Relaxed surfaces of Na2BrCl (R-3m)

Miller indices refer to the conventional cell with roughly a = 4.1 Å, c = 20.0 Å. A slab's termination, or an adsorbate's site, needn't be the most stable one. Unless it was free, the lattice is the bulk crystal's, which may come from another functional.

A (10-14) slab (5 Br, 5 Cl and 10 Na atoms), relaxed in r2SCAN:
20
Lattice="4.0867 0 0 0 8.1734 0 0 0 26.4782" pbc="T T F"
Br 2.043 2.034 7.334
Na 0 4.171 7.497
Cl 2.043 6.152 7.498
Na 0 8.103 7.573
Na 2.043 1.972 10.344
Na 2.043 6.203 10.297
Cl 0 0.011 10.356
Br 0 4.075 10.365
Na 0 0.082 13.183
Cl 2.043 2.043 13.239
Br 2.043 6.13 13.239
Na 0 4.005 13.295
Br 0 0.011 16.113
Na 2.043 2.115 16.134
Cl 0 4.076 16.122
Na 2.043 6.057 16.182
Na 0 4.158 18.905
Cl 2.043 6.108 18.98
Na 0 8.089 18.981
Br 2.043 2.053 19.144

A (10-17) slab (14 Br, 14 Cl and 28 Na atoms), relaxed in r2SCAN:
56
Lattice="8.1734 0 0 -2.0433 10.6176 0 0 0 30.3917" pbc="T T F"
Br 6.138 10.227 7.273
Na -0.171 8.389 8.153
Na 4.268 8.394 8.154
Cl 2.048 6.788 8.502
Cl 6.136 6.502 8.647
Na 0.011 4.703 9.118
Na 4.068 4.738 9.115
Br 2.067 2.736 9.562
Br 6.099 2.705 9.577
Na -0.003 0.707 9.948
Na 4.086 0.815 10.374
Cl 4.049 9.447 10.712
Cl 0.041 9.457 10.707
Na 2.045 7.528 11.247
Na 6.13 7.513 11.281
Br 0.014 5.51 11.892
Br 4.073 5.5 11.891
Na 6.147 3.464 12.437
Na 2.026 3.457 12.455
Cl 0.001 1.555 12.926
Cl 4.085 1.579 13.004
Na -0.017 10.284 13.448
Na 4.104 10.283 13.452
Br 2.041 8.271 14.083
Br 6.133 8.257 14.087
Na 4.079 6.225 14.711
Na 0.008 6.24 14.75
Cl 2.038 4.323 15.204
Cl 6.135 4.328 15.187
Na -0.008 2.411 15.641
Na 4.095 2.426 15.681
Br 2.041 0.394 16.305
Br 6.132 0.38 16.309
Na 2.026 8.985 16.939
Na 6.147 8.985 16.944
Cl 4.088 7.072 17.387
Cl -0.001 7.097 17.466
Na 6.147 5.194 17.937
Na 2.026 5.187 17.955
Br -0.014 3.141 18.5
Br 4.1 3.151 18.501
Na 2.043 1.138 19.11
Na 6.129 1.124 19.144
Cl 2.081 9.822 19.68
Cl 6.089 9.812 19.685
Na 4.088 7.836 20.018
Na 0.003 7.945 20.444
Br 2.074 5.946 20.814
Br 6.106 5.915 20.829
Na -0.011 3.949 21.274
Na 4.105 3.913 21.277
Cl 2.037 2.149 21.744
Cl 6.126 1.863 21.889
Na 0.171 0.262 22.238
Na 3.905 0.257 22.237
Br -0.008 9.042 23.118

A (21-34) slab (8 Br, 8 Cl and 16 Na atoms), relaxed in r2SCAN:
32
Lattice="7.0784 0 0 2.3594 10.5518 0 0 0 23.9107" pbc="T T F"
Br 8.337 10.052 7.287
Cl 3.687 4.824 7.501
Na 4.777 2.231 7.584
Na 2.615 7.411 7.551
Br 7.145 3.192 8.689
Na 1.15 0.446 8.821
Cl 4.721 8.442 8.839
Na 5.768 5.806 8.886
Cl 3.528 1.57 9.949
Na 2.482 4.215 9.908
Na 7.023 9.539 9.888
Br 8.246 6.866 9.96
Na 5.829 2.673 11.324
Na 3.621 7.887 11.322
Cl 4.702 5.254 11.376
Br 9.381 10.541 11.371
Br 1.236 3.704 12.54
Cl 5.915 8.991 12.535
Na 2.429 1.02 12.587
Na 6.997 6.358 12.589
Cl 4.73 2.123 13.962
Na 3.595 4.705 14.022
Br 2.372 7.379 13.95
Na 8.135 10.03 14.003
Na 4.849 8.439 15.025
Na 7.109 3.248 15.09
Cl 5.897 5.803 15.071
Br 1.113 0.501 15.221
Na 3.481 1.462 16.327
Na 8.002 6.834 16.36
Cl 6.93 9.421 16.409
Br 2.281 4.193 16.623
